Relaxed surfaces of Ca2Fe2O5 (Pnma)

Miller indices refer to the conventional cell with roughly a = 5.4 Å, b = 14.8 Å, c = 5.6 Å. A slab's termination, or an adsorbate's site, needn't be the most stable one. Unless it was free, the lattice is the bulk crystal's, which may come from another functional.

A (141) slab (32 Ca, 32 Fe and 80 O atoms), relaxed in r2SCAN+U with the first 56 atoms held:
144
Lattice="7.8091 0 0 -0.4104 21.4369 0 0 0 25.6378" pbc="T T F"
O 5.75 2.784 11.175
Ca 5.519 16.214 11.17
Fe 3.444 19.256 11.166
Ca 1.605 5.336 11.321
Ca 1.786 16.092 11.285
Ca 5.682 5.213 11.436
O 1.649 13.259 11.405
Ca 1.922 0.472 11.527
Fe 3.802 2.843 11.482
Fe 7.706 2.843 11.482
Fe 7.143 8.23 11.455
Fe 3.597 13.561 11.482
Fe 7.501 13.561 11.482
Fe 0.051 18.892 11.508
Ca 5.999 0.35 11.642
O 5.545 13.864 11.558
Ca 5.407 11.03 11.678
O 1.854 2.901 11.788
Fe 3.75 7.867 11.797
Ca 1.675 10.908 11.793
O 5.571 7.427 12.21
O 3.504 9.607 12.366
O 6.976 20.156 12.526
O 4.021 1.241 12.627
O 7.385 11.959 12.627
O 7.511 4.562 12.7
O 0.702 17.578 12.744
O 0.217 9.169 12.779
O 2.69 6.701 12.893
O 3.174 15.11 12.859
O 3.689 19.718 12.938
O 7.59 1.601 13.011
O 3.816 12.32 13.01
O 4.224 4.124 13.112
O -0.113 14.672 13.272
O 5.63 16.852 13.427
Ca 1.717 13.372 13.845
Fe 7.451 16.413 13.841
O 1.538 21.379 13.85
Ca 5.612 2.493 13.996
Ca 5.794 13.249 13.96
Ca 1.88 2.371 14.111
Fe 3.341 5.387 14.13
O 5.656 10.416 14.079
Fe 0 0 14.156
Fe 3.905 0 14.156
Fe -0.205 10.718 14.156
Fe 3.699 10.718 14.156
O 1.743 11.021 14.233
Fe 4.058 16.05 14.183
Ca 5.519 19.066 14.202
Ca 1.786 18.944 14.317
Ca 1.605 8.188 14.352
O 5.861 0.058 14.463
Fe -0.052 5.024 14.472
Ca 5.682 8.065 14.467
O 3.138 12.721 7.839
O 3.865 4.244 7.892
O 7.618 7.51 7.934
O 3.521 18.167 7.86
O 3.791 9.472 8.001
O 7.249 20.025 8.128
O 2.113 21.431 8.055
O 5.852 1.024 8.177
Ca 1.596 19.284 8.296
Fe 7.535 0.306 8.589
Ca 1.911 8.24 8.568
Ca 5.521 8.214 8.562
O 5.592 16.157 8.644
Ca 5.456 18.83 8.648
O 1.921 5.741 8.72
Fe 3.213 11.085 8.689
O 1.417 16.535 8.677
Fe 4.126 0.381 8.79
Fe 3.442 16.628 8.831
Ca 2.052 3.248 8.915
Ca 5.666 3.218 8.909
Fe 7.693 5.979 8.92
Ca 5.066 13.611 8.914
Fe 3.754 5.625 8.974
Ca 1.56 13.752 8.999
O 5.634 5.787 9.076
Fe 7.412 16.446 9.086
Fe 7.55 10.876 9.433
O 1.545 10.37 9.465
O 7.229 12.713 9.489
O 0.002 4.053 9.731
O 3.544 1.798 9.865
O 3.388 14.911 9.895
O 3.613 7.314 9.979
O 4.406 20.449 10.034
O 0.12 1.105 10.222
O 6.453 9.519 10.217
O 3.975 11.973 10.246
O 6.928 17.934 10.225
O 3.615 4.513 10.507
O -0.147 15.247 10.475
O 0.139 6.833 10.628
O 3.686 17.507 10.615
O 1.617 19.641 10.747
O 1.775 4.638 14.89
O 7.515 6.772 15.023
O 3.253 17.447 15.01
O -0.223 19.767 15.131
O 3.539 9.033 15.163
O 3.682 1.738 15.416
O 4.273 6.346 15.413
O 7.226 12.307 15.391
O 4.747 14.761 15.421
O 6.794 3.831 15.603
O 0.003 9.369 15.743
O -0.221 16.965 15.659
O 0.258 1.045 15.773
O 3.39 20.227 15.907
O 3.971 11.567 16.149
Fe 3.651 13.404 16.205
O 1.847 13.91 16.173
Fe 3.788 7.834 16.552
Ca 1.832 10.528 16.638
O 5.566 18.493 16.562
Ca 6.135 10.669 16.724
Fe 3.508 18.301 16.717
Fe 7.446 18.655 16.664
Ca 1.339 21.032 16.723
Ca 5.534 21.062 16.729
Fe 7.485 2.462 16.848
Fe -0.05 7.651 16.807
Fe 0.179 13.195 16.949
O 1.471 18.538 16.918
Fe 4.076 2.537 17.049
Ca 5.744 5.45 16.989
O 1.974 7.745 16.961
O 5.609 8.122 16.994
Ca 1.48 16.039 17.07
Ca 5.68 16.066 17.076
Ca 1.796 4.995 17.342
O 5.759 1.819 17.461
O 3.952 4.254 17.509
O 1.279 2.849 17.583
O 7.41 14.807 17.636
O 3.583 16.77 17.704
O 7.336 20.036 17.745
O 7.68 6.113 17.778
O 0.253 11.558 17.799

A (001) slab (16 Ca, 16 Fe and 40 O atoms), relaxed in r2SCAN+U:
72
Lattice="5.4488 0 0 0 14.6895 0 0 0 25.9683" pbc="T T F"
O 0.986 0.133 7.808
O 0.986 7.212 7.808
O 0.537 3.672 8.089
Fe 2.304 3.672 8.369
O 2.982 9.309 8.42
O 2.982 12.725 8.42
Fe 2.493 7.446 8.825
Ca 5.357 8.872 8.77
Ca 5.357 13.162 8.77
Fe 2.493 14.588 8.825
Ca 5.27 1.724 8.871
Ca 5.27 5.621 8.871
O 2.917 2.05 8.986
O 2.917 5.294 8.986
Fe 3.099 11.017 9.115
O 5.008 11.017 9.495
O 4.162 7.411 10.05
O 4.162 14.624 10.05
O 1.487 7.718 10.434
O 1.487 14.316 10.434
O 2.229 11.017 10.842
O 0.269 2.098 11.136
O 0.269 5.247 11.136
Fe 0.349 11.017 11.226
Ca 2.654 1.579 11.353
Ca 2.654 5.766 11.353
Fe 0.006 0.077 11.602
Fe 0.006 7.268 11.602
Ca 2.925 8.965 11.742
Ca 2.925 13.07 11.742
Fe 5.241 3.672 11.984
O 5.258 9.414 11.994
O 5.258 12.621 11.994
O 3.33 3.672 12.245
O 3.958 0.308 12.835
O 3.958 7.037 12.835
O 1.234 0.308 13.136
O 1.234 7.037 13.136
O 0.605 3.672 13.726
Fe 2.516 3.672 13.986
O 2.534 9.414 13.977
O 2.534 12.621 13.977
Ca 0.2 8.965 14.228
Ca 0.2 13.069 14.228
Fe 2.73 0.077 14.369
Fe 2.73 7.268 14.369
Ca 5.379 1.579 14.617
Ca 5.379 5.766 14.617
Fe 3.074 11.017 14.744
O 2.994 2.098 14.834
O 2.994 5.247 14.834
O 4.953 11.017 15.129
O 4.212 7.718 15.536
O 4.212 14.316 15.536
O 1.437 7.41 15.92
O 1.437 14.624 15.92
O 2.284 11.017 16.476
Fe 0.375 11.017 16.855
O 0.192 2.05 16.985
O 0.192 5.294 16.985
Ca 2.546 1.724 17.1
Ca 2.546 5.621 17.1
Fe 5.218 7.446 17.145
Fe 5.218 14.588 17.145
Ca 2.633 8.872 17.2
Ca 2.633 13.162 17.2
Fe 5.028 3.672 17.601
O 0.258 9.309 17.551
O 0.258 12.726 17.551
O 3.262 3.672 17.882
O 3.71 0.133 18.162
O 3.71 7.211 18.162

A (201) slab (40 Ca, 40 Fe and 100 O atoms, net moment 4 μB), relaxed in r2SCAN+U with the first 65 atoms held:
180
Lattice="12.4442 0 0 0 14.6895 0 0 0 27.1843" pbc="T T F"
Ca 10.105 8.936 11.377
Ca 10.105 13.098 11.377
O 10.81 3.672 11.468
O 3.391 2.065 11.627
O 3.391 5.28 11.627
O 5.618 0.263 11.747
O 5.618 7.082 11.747
O 1.597 11.017 11.715
Fe 3.515 11.017 11.713
O 11.624 0.263 11.852
O 11.624 7.082 11.852
Ca 1.234 1.591 12.326
Ca 1.234 5.753 12.326
Fe 6.965 3.672 12.409
Fe 7.415 0 12.517
O 7.874 2.065 12.474
O 7.874 5.28 12.474
Fe 7.415 7.345 12.517
O 6.956 9.41 12.559
Fe 7.865 11.017 12.625
O 6.956 12.625 12.559
Ca 1.152 8.936 12.707
Ca 1.152 13.098 12.707
O 3.206 7.608 13.182
O 3.206 14.426 13.182
O 0.789 3.672 13.319
Fe 11.315 3.672 13.321
O 9.212 7.608 13.287
O 9.212 14.426 13.287
O 11.439 9.41 13.406
O 11.439 12.625 13.406
O 4.02 11.017 13.565
Fe 11.123 0 13.741
Ca 4.725 1.591 13.656
Ca 4.725 5.753 13.656
Fe 11.123 7.345 13.741
Ca 5.076 8.936 13.827
Ca 5.076 13.098 13.827
O 5.781 3.672 13.918
O 10.806 2.065 14.077
O 10.806 5.28 14.077
O 0.588 0.263 14.196
O 0.588 7.082 14.196
O 9.012 11.017 14.164
Fe 10.93 11.017 14.162
O 6.595 0.263 14.301
O 6.595 7.082 14.301
Ca 8.649 1.591 14.776
Ca 8.649 5.753 14.776
O 2.845 2.065 14.924
Fe 1.936 3.672 14.858
O 2.845 5.28 14.924
Fe 2.386 0 14.966
Fe 2.386 7.345 14.966
O 1.927 9.41 15.009
O 1.927 12.625 15.009
Fe 2.836 11.017 15.074
Ca 8.567 8.936 15.157
Ca 8.567 13.098 15.157
O 10.621 7.608 15.631
O 10.621 14.426 15.631
O 4.183 7.608 15.736
O 4.183 14.426 15.736
Fe 6.286 3.672 15.77
O 8.204 3.672 15.768
O 4.664 1.793 7.273
O 4.664 5.552 7.273
Fe 4.525 3.672 7.503
O 4.572 9.211 7.613
O 4.572 12.823 7.613
Fe 5.083 7.362 7.729
Fe 5.083 14.673 7.729
Fe 5.187 11.017 7.814
Ca 11.437 8.826 8.073
Ca 11.437 13.208 8.073
O 0.887 7.588 8.306
O 0.887 14.446 8.306
O 6.823 7.466 8.417
O 6.823 14.568 8.417
O 10.879 3.672 8.51
O 9.202 9.369 8.506
O 9.202 12.665 8.506
Fe 9.102 3.672 8.647
O 1.502 11.017 8.669
Ca 2.379 1.562 8.801
Ca 2.379 5.783 8.801
Fe 8.688 7.463 8.919
Fe 8.688 14.571 8.919
O 3.311 3.672 9.044
Ca 2.601 9.038 8.958
Ca 2.601 12.996 8.958
Fe 8.549 11.017 9.129
O 8.429 2.073 9.222
O 8.429 5.271 9.222
O 6.635 11.017 9.16
O 10.564 0.204 9.274
O 10.564 7.141 9.274
O 4.149 0.224 9.394
O 4.149 7.12 9.394
Fe 12.02 3.672 9.932
Fe 0.028 0.156 10.028
Ca 6.303 1.606 9.954
Ca 6.303 5.739 9.954
Fe 0.028 7.189 10.028
O 0.542 2.091 10.097
O 0.542 5.254 10.097
Ca 6.171 8.996 10.247
O 11.979 9.393 10.165
Fe 0.436 11.017 10.191
O 11.979 12.641 10.165
Ca 6.171 13.038 10.247
O 8.201 7.643 10.739
O 8.201 14.392 10.739
Fe 3.875 3.672 10.861
O 5.813 3.672 10.874
O 1.799 7.599 10.865
O 1.799 14.435 10.865
O 4.034 9.409 10.972
O 8.977 11.017 11.047
O 4.034 12.625 10.972
Ca 9.781 1.59 11.196
Ca 9.781 5.754 11.196
Fe 3.69 7.363 11.302
Fe 3.69 14.671 11.302
O 6.403 9.392 15.886
O 6.403 12.642 15.886
O 11.481 11.017 16.004
Ca 12.065 1.644 16.08
Ca 12.065 5.7 16.08
Fe 6.083 7.358 16.214
Ca 0.052 8.929 16.243
Ca 0.052 13.106 16.243
Fe 6.083 14.677 16.214
O 0.679 3.672 16.336
O 5.801 2.066 16.546
O 5.801 5.279 16.546
O 8.034 0.234 16.608
O 8.034 7.111 16.608
O 3.947 11.017 16.649
Fe 5.875 11.017 16.646
O 1.503 0.337 16.696
O 1.503 7.008 16.696
Ca 3.633 1.675 17.249
Ca 3.633 5.67 17.249
Fe 9.307 3.672 17.336
O 9.322 9.45 17.346
O 9.322 12.584 17.346
O 10.211 2.043 17.378
O 10.211 5.301 17.378
Fe 9.792 7.521 17.438
Fe 9.792 14.513 17.438
Fe 10.296 11.017 17.539
Ca 3.684 8.849 17.693
Ca 3.684 13.185 17.693
O 3.017 3.672 17.996
O 5.693 7.588 18.132
O 5.693 14.446 18.132
Fe 1.215 3.672 18.236
O 11.729 7.59 18.242
O 11.729 14.445 18.242
O 1.451 9.38 18.26
O 1.451 12.655 18.26
Ca 7.282 1.558 18.401
Ca 7.282 5.786 18.401
O 6.434 11.017 18.425
Fe 1.094 0.155 18.486
Fe 1.094 7.19 18.486
Ca 7.418 8.988 18.513
Ca 7.418 13.047 18.513
O 8.125 3.672 18.776
Fe 0.783 11.017 18.757
O 0.539 2 18.908
O 0.539 5.345 18.908
O 11.453 11.017 18.948
O 2.746 0.268 18.966
O 2.746 7.077 18.966
O 8.953 0.185 19.175
O 8.953 7.159 19.175
Ca 10.828 1.424 19.438
Ca 10.828 5.921 19.438

A (031) slab (24 Ca, 24 Fe and 60 O atoms, net moment 0.6 μB), relaxed in r2SCAN+U with the first 44 atoms held:
108
Lattice="5.4488 0 0 0 22.3027 0 0 0 25.9952" pbc="T T F"
O 3.969 1.135 11.037
O 2.887 3.789 10.965
O 4.204 12.287 11.037
O 5.286 14.94 10.965
Ca 5.295 3.243 11.116
Ca 2.878 14.395 11.116
O 1.245 1.316 11.194
O 1.479 12.467 11.194
Fe 5.155 6.897 11.549
Fe 3.019 18.048 11.549
Ca 5.295 10.194 11.669
Ca 2.878 21.345 11.669
O 3.268 7.165 11.784
O 4.905 18.317 11.784
Fe 2.724 2.105 12.235
O 0.163 5.245 12.239
O 2.887 10.116 12.23
Fe 0 13.256 12.235
O 2.562 16.396 12.239
O 5.286 21.267 12.23
O 0.544 8.195 12.685
O 2.18 19.346 12.685
Ca 2.571 5.167 12.8
Ca 0.153 16.318 12.8
Fe 2.43 8.464 12.92
Fe 0.294 19.615 12.92
O 4.204 2.893 13.275
O 3.969 14.045 13.275
Ca 0.153 0.966 13.353
O 1.479 3.074 13.433
Ca 2.571 12.117 13.353
O 1.245 14.225 13.433
O 2.562 0.42 13.504
O 0.163 11.571 13.504
Fe 0 4.209 14.077
Fe 2.724 15.361 14.077
O 2.887 7.998 14.649
O 5.286 19.15 14.649
O 3.969 5.345 14.721
O 4.204 16.496 14.721
Ca 5.295 7.452 14.801
Ca 2.878 18.604 14.801
O 1.245 5.525 14.879
O 1.479 16.676 14.879
O 5.415 8.128 7.229
O 2.729 19.292 7.231
Fe 5.112 2.659 8.037
Ca 5.178 6.137 7.978
Ca 2.991 17.252 7.976
O 3.32 2.923 8.144
Fe 3.088 13.832 8.125
O 4.911 14.097 8.127
O 0.228 1.097 8.614
O 2.488 12.209 8.633
O 3.032 5.96 8.659
O 5.118 17.138 8.667
O 0.591 4.055 8.824
Fe 5.403 8.997 8.766
Fe 2.766 20.138 8.767
O 2.143 15.271 8.893
Ca 2.514 1.021 9.235
Fe 2.493 4.313 9.206
Ca 0.231 12.222 9.199
Fe 0.24 15.467 9.193
O 3.96 9.772 9.637
O 4.211 20.955 9.622
Ca 2.557 7.938 9.711
O 1.214 10.006 9.735
Ca 0.158 19.049 9.69
O 1.514 21.198 9.724
O 0.246 7.322 9.827
O 2.476 18.503 9.836
Fe 2.742 11.158 10.302
Fe 5.435 22.256 10.378
Fe 5.154 11.12 15.244
Fe 3.022 22.271 15.249
Ca 2.891 3.278 15.422
Ca 5.28 14.418 15.409
O 4.913 0.177 15.504
O 3.265 11.331 15.516
O 5.344 3.172 15.873
O 0.287 9.463 15.867
O 2.832 14.326 15.877
O 2.441 20.615 15.864
Fe 2.735 6.22 16.053
Fe 5.439 17.361 16.055
O 2.272 1.241 16.455
O 0.455 12.393 16.455
Fe 0.356 1.519 16.621
Ca 2.783 9.239 16.559
Fe 2.369 12.673 16.625
Ca 5.387 20.384 16.567
O 4.29 7.106 16.873
O 3.885 18.256 16.871
Ca 0.232 5.113 17.049
Ca 2.497 16.256 17.047
O 2.531 4.706 17.121
O 0.193 15.852 17.118
O 1.507 7.382 17.197
O 1.214 18.533 17.194
Fe 0.005 8.408 17.527
Fe 2.719 19.553 17.53
O 5.324 1.275 18.331
O 4.468 9.68 18.34
O 2.847 12.436 18.337
O 3.703 20.832 18.339
Ca 3.274 0.63 18.477
Ca 4.896 11.783 18.471

A (151) slab (40 Ca, 40 Fe and 100 O atoms), relaxed in r2SCAN+U with the first 77 atoms held:
180
Lattice="7.8091 0 0 3.3916 24.4265 0 0 0 28.5283" pbc="T T F"
Fe 3.802 3.119 11.839
Fe 7.706 3.119 11.839
Ca 1.605 5.614 11.953
O 7.618 15.49 12.049
Ca 5.682 5.48 12.054
O 1.854 3.143 12.15
O 6.976 18.28 12.205
Fe 7.143 8.476 12.403
O 4.504 20.746 12.361
O 10.778 23.332 12.426
O 3.689 17.799 12.566
Fe 3.75 8.078 12.703
O 4.021 1.401 12.802
O 7.491 22.851 12.788
Ca 5.407 11.235 12.931
O 9.458 13.48 12.903
Ca 1.675 11.101 13.032
Fe 3.597 13.773 13.013
Fe 7.501 13.773 13.013
Ca 5.519 16.444 12.994
O 9.432 19.949 12.96
O 5.571 7.596 13.066
O 5.545 14.065 13.122
Ca 9.596 16.31 13.095
O 7.59 1.717 13.223
O 7.511 4.694 13.238
Fe 3.444 19.467 13.323
O 3.504 9.746 13.459
O 4.224 4.213 13.6
Fe 7.86 19.069 13.623
O 2.69 6.799 13.665
O 8.026 9.265 13.821
O 5.34 24.402 13.875
O 7.385 12.055 13.976
Ca 9.321 22.065 13.972
Ca 5.588 21.931 14.073
Fe 0 0 14.186
Fe 3.905 0 14.186
Ca 5.612 2.495 14.3
Ca 1.88 2.361 14.401
O 3.816 12.372 14.396
O 5.861 0.024 14.497
O 3.174 15.162 14.552
O 8.511 17.627 14.708
Fe 3.341 5.358 14.75
O 6.976 20.213 14.773
O 7.697 14.681 14.914
Fe 7.757 4.959 15.05
O 3.689 19.733 15.135
O 3.61 22.709 15.15
Ca 1.605 8.117 15.278
O 5.656 10.362 15.251
Ca 9.526 13.325 15.341
O 5.63 16.831 15.307
O 1.769 4.477 15.413
Ca 5.682 7.983 15.379
Fe 3.699 10.654 15.36
Fe 7.604 10.654 15.36
Ca 5.794 13.191 15.442
O 1.743 10.946 15.47
O 3.709 1.575 15.585
O 7.18 23.025 15.571
Fe 7.451 16.349 15.67
O 7.511 6.627 15.807
O 0.422 1.095 15.947
O 6.697 3.681 16.012
Fe 4.058 15.95 15.97
O 4.224 6.146 16.168
O 9.347 21.284 16.223
O 3.583 8.936 16.324
Ca 5.519 18.947 16.319
Ca 9.596 18.813 16.42
Fe 3.494 21.308 16.534
Fe 7.399 21.308 16.534
Ca 5.202 23.803 16.647
O 7.823 9.253 16.744
Ca 9.279 23.669 16.748
O 7.041 23.783 7.859
O 11.026 23.812 7.917
Ca 5.104 22.874 8.332
O 5.667 1.805 8.364
Ca 9.197 22.658 8.502
Fe 7.333 1.002 8.739
O 7.53 8.118 8.715
Fe 4.21 0.747 8.922
Ca 5.661 9.452 9.048
O 1.903 6.044 9.11
O 3.523 9.876 9.108
O 6.159 11.622 9.116
O 3.032 13.17 9.243
Ca 5.696 3.747 9.44
Ca 1.771 3.606 9.533
O 5.541 6.106 9.456
Fe 7.535 6.512 9.546
Ca 1.708 8.734 9.648
Fe 3.66 6.28 9.696
O 10.623 21.538 9.845
Fe 3.1 11.477 9.946
O 3.661 18.713 9.885
O 3.304 1.991 10.026
O 7.446 20.854 10.12
Ca 5.112 13.646 10.243
O 8.312 23.858 10.201
O 8.027 1.765 10.328
O 7.704 4.586 10.356
Fe 7.384 11.366 10.414
O 5.619 16.801 10.433
Ca 9.502 19.611 10.495
O 9.192 10.832 10.649
Ca 9.403 14.12 10.613
O 9.243 17.194 10.565
O 5.388 23.028 10.594
O 3.644 4.686 10.733
Fe 3.592 17.07 10.691
Ca 5.585 19.401 10.708
Fe 7.434 16.905 10.896
O 3.291 7.557 11.002
Fe 7.221 22.496 10.973
O 7.276 13.035 11.195
O 7.947 7.202 11.324
O 6.487 9.889 11.341
Fe 3.79 22.167 11.251
O 3.406 15.266 11.524
Ca 1.931 0.727 11.593
O 5.751 3.074 11.589
O 3.885 12.238 11.6
Ca 5.972 0.591 11.784
O 5.406 21.32 16.727
O 7.2 12.154 16.86
O 3.301 17.272 17.038
Fe 7.36 2.258 17.081
O 4.674 14.526 17.052
O 3.958 11.4 17.272
Fe 4.029 1.791 17.394
O 7.576 19.543 17.353
O 7.847 16.682 17.459
Fe 7.675 7.446 17.608
O 5.838 1.348 17.745
Ca 5.623 5.015 17.74
Fe 3.839 7.395 17.67
O 1.85 7.528 17.686
Ca 1.943 10.109 17.711
O 9.657 13.58 17.654
Ca 2.032 5.051 17.839
O 5.746 7.933 17.81
Ca 5.95 10.311 17.775
Fe 3.68 13.107 17.987
O 3.248 22.78 18.018
O 3.715 3.446 18.105
O 3.404 19.931 18.075
O 3.119 0.43 18.382
O 0.549 3.082 18.357
Fe 7.997 12.831 18.35
O 7.456 21.985 18.367
O 7.669 5.804 18.514
Fe 7.485 18.145 18.597
Ca 9.441 15.576 18.85
Fe 3.61 18.013 18.81
O 3.912 5.944 18.944
O 5.614 18.421 18.877
Ca 5.409 20.831 18.934
Ca 9.315 20.818 18.929
O 8.205 11.259 19.034
O 7.534 14.301 19.255
Ca 5.375 15.125 19.338
O 9.187 18.468 19.271
Fe 7.12 23.425 19.522
O 4.245 13.342 19.64
Fe 7.835 4.393 19.724
O 3.549 16.455 19.697
Fe 3.497 23.527 19.746
Ca 1.965 1.996 19.87
O 6.023 3.978 19.9
Fe 3.912 4.177 19.991
O 8.929 23.536 20.033
O 5.304 22.833 20.053
Ca 5.823 1.59 20.156
O 1.841 4.343 20.208
O 0.134 0.79 20.276
O 3.901 2.5 20.782

A (141) slab (32 Ca, 32 Fe and 80 O atoms), relaxed in r2SCAN+U with the first 58 atoms held:
144
Lattice="7.8091 0 0 -0.4104 21.4369 0 0 0 25.9573" pbc="T T F"
O 1.828 3.944 10.913
Ca 5.724 0.463 11.33
Fe 3.649 3.504 11.326
O 5.545 8.47 11.335
Ca 1.992 0.341 11.445
Ca 1.4 11.021 11.481
Fe 3.597 8.528 11.641
Fe 7.501 8.528 11.641
Ca 5.477 10.899 11.596
Fe 6.937 13.916 11.615
O 1.443 18.944 11.564
Fe 3.392 19.247 11.641
Fe 7.296 19.247 11.641
Fe 0.256 3.141 11.668
Ca 1.717 6.158 11.687
O 5.34 19.549 11.718
Ca 5.794 6.035 11.802
Ca 5.202 16.716 11.837
O 1.649 8.587 11.948
Fe 3.545 13.552 11.957
Ca 1.47 16.594 11.952
O 5.366 13.113 12.37
O 3.299 15.293 12.526
O 7.182 4.405 12.686
O 3.816 6.927 12.787
O 7.18 17.645 12.787
O 0.907 1.827 12.904
O 7.306 10.247 12.859
O 0.012 14.855 12.938
O 2.969 20.796 13.019
O 3.895 3.967 13.098
O 2.484 12.387 13.053
O 7.385 7.287 13.171
O 3.61 18.006 13.17
O 4.019 9.809 13.272
O -0.318 20.358 13.431
O 5.835 1.101 13.587
Fe 7.656 0.661 14.001
O 1.743 5.627 14.009
Ca 1.512 19.057 14.005
Ca 5.588 18.935 14.12
Ca 5.407 8.178 14.156
O 5.45 16.102 14.239
Fe 4.263 0.298 14.342
Fe 3.699 5.685 14.316
Fe 7.604 5.685 14.316
Ca 1.675 8.056 14.271
Fe 3.136 11.073 14.29
Fe 3.494 16.404 14.316
Fe 7.399 16.404 14.316
Ca 5.724 3.315 14.361
O 1.538 16.706 14.393
Ca 1.992 3.193 14.476
Ca 1.4 13.873 14.512
O 5.656 5.744 14.622
Fe 7.552 10.71 14.631
Ca 5.477 13.751 14.627
O 1.564 10.27 15.045
O 6.581 16.307 7.712
O 3.743 2.443 8.01
O 7.439 13.059 7.982
O 2.957 18.368 7.984
Ca 5.594 14.452 8.124
O 3.461 15.076 8.173
O 7.466 4.252 8.274
O 2.247 5.732 8.27
O 5.666 6.672 8.306
Ca 1.805 3.484 8.475
O 1.785 11.051 8.587
Fe 7.381 5.968 8.708
Ca 1.578 14.025 8.726
O 5.8 0.469 8.804
Ca 5.669 3.059 8.802
Fe 3.011 16.741 8.841
O 1.612 0.981 8.884
Fe 3.914 6.041 8.928
Fe 3.647 0.89 8.987
O 5.366 11.166 8.982
Fe 7.37 11.596 9.008
Ca 4.874 19.218 9.038
Ca 1.691 8.816 9.218
Ca 5.523 8.812 9.159
Fe 3.487 11.468 9.219
Ca 1.376 19.306 9.203
Fe 7.62 0.725 9.255
Fe 7.269 16.594 9.309
O 1.3 16.172 9.633
O 7.035 18.391 9.819
O 3.421 7.529 9.96
O 7.571 9.703 9.957
O 3.164 20.606 10.003
O 4.604 4.716 10.195
O -0.046 6.844 10.328
O 3.058 12.952 10.273
O 7.104 2.208 10.413
O 6.344 15.226 10.39
O 3.76 17.658 10.4
O 3.411 10.128 10.549
O -0.34 20.952 10.619
O -0.162 12.439 10.724
O 3.894 1.768 10.779
O 3.554 1.774 15.233
O 7.306 12.446 15.178
O 3.321 14.699 15.339
O -0.02 4.086 15.408
O 4.097 12.005 15.544
O 3.437 7.37 15.629
O 7.03 17.993 15.557
O 4.446 20.425 15.567
O 0.334 1.261 15.684
O 6.597 9.498 15.762
O 3.63 4.511 16
O -0.029 6.685 15.997
O -0.183 15.045 15.954
O 3.755 17.259 16.138
O 1.681 19.478 16.325
Fe 3.521 19.057 16.649
Fe 7.713 2.745 16.739
Ca 1.7 5.398 16.74
Fe 3.581 13.489 16.702
Ca 5.678 5.402 16.799
Ca 1.605 16.345 16.755
Fe 3.83 2.618 16.949
Ca 5.917 16.433 16.92
O 5.835 3.047 16.975
Fe 7.286 8.172 17.029
Fe 7.553 13.323 16.97
O 1.78 13.232 17.073
Fe -0.029 18.909 17.117
Ca 1.814 0.189 17.231
Fe 3.82 8.245 17.25
Ca 5.532 11.155 17.156
O 5.401 13.745 17.154
O 1.607 3.162 17.371
Ca 1.586 10.729 17.482
O 5.535 7.542 17.651
O 1.144 8.482 17.688
O 3.734 9.961 17.684
O 7.329 20.575 17.784
Ca 5.196 21.198 17.833
O 7.457 11.771 17.947
O 3.762 1.155 17.975
O 0.024 17.283 17.974
O 4.21 19.344 18.246
